Relaxed point defects in La6Mg23 (Fm-3m)

Each is one defect in a periodic cell, named by the atoms that it adds and removes. Nearby atoms may have rearranged, and its site needn't be the most stable one. Unless it was free, the lattice is the bulk crystal's, which may come from another functional.

One interstitial H atom (HLa6Mg23, net moment 0.5 μB), relaxed in r2SCAN with the lattice free:
30
Lattice="7.2967 -0.024 -7.2967 -7.2726 -7.2727 0 0 7.2727 -7.2727" pbc="T T T"
Mg 2.535 2.477 -12.069
Mg 4.792 4.734 -12.069
La -0.014 0.01 -11.664
Mg 0.023 3.629 -10.917
Mg 3.639 7.245 -10.917
Mg 4.792 2.477 -9.813
Mg 2.537 4.732 -9.814
Mg -1.738 -1.799 -9.073
Mg 1.793 -1.797 -9.071
Mg -1.751 1.747 -9.097
Mg 1.795 1.734 -9.073
La -0.014 -4.39 -7.264
La -4.256 -0.023 -7.297
Mg 0.001 -0.005 -7.279
La 4.386 0.01 -7.264
Mg -3.625 3.621 -7.288
Mg 3.639 3.629 -7.301
La 0.019 4.252 -7.297
H -1.205 -6.072 -6.073
Mg -1.751 -1.823 -5.527
Mg 1.795 -1.799 -5.54
Mg 1.819 1.747 -5.527
Mg -1.768 1.764 -5.51
Mg -2.468 -4.809 -4.81
Mg -4.758 -2.519 -4.782
Mg -3.625 -0.015 -3.653
Mg 0.011 3.621 -3.653
La 0.019 -0.023 -3.022
Mg -4.757 -4.781 -2.52
Mg -2.495 -2.519 -2.52
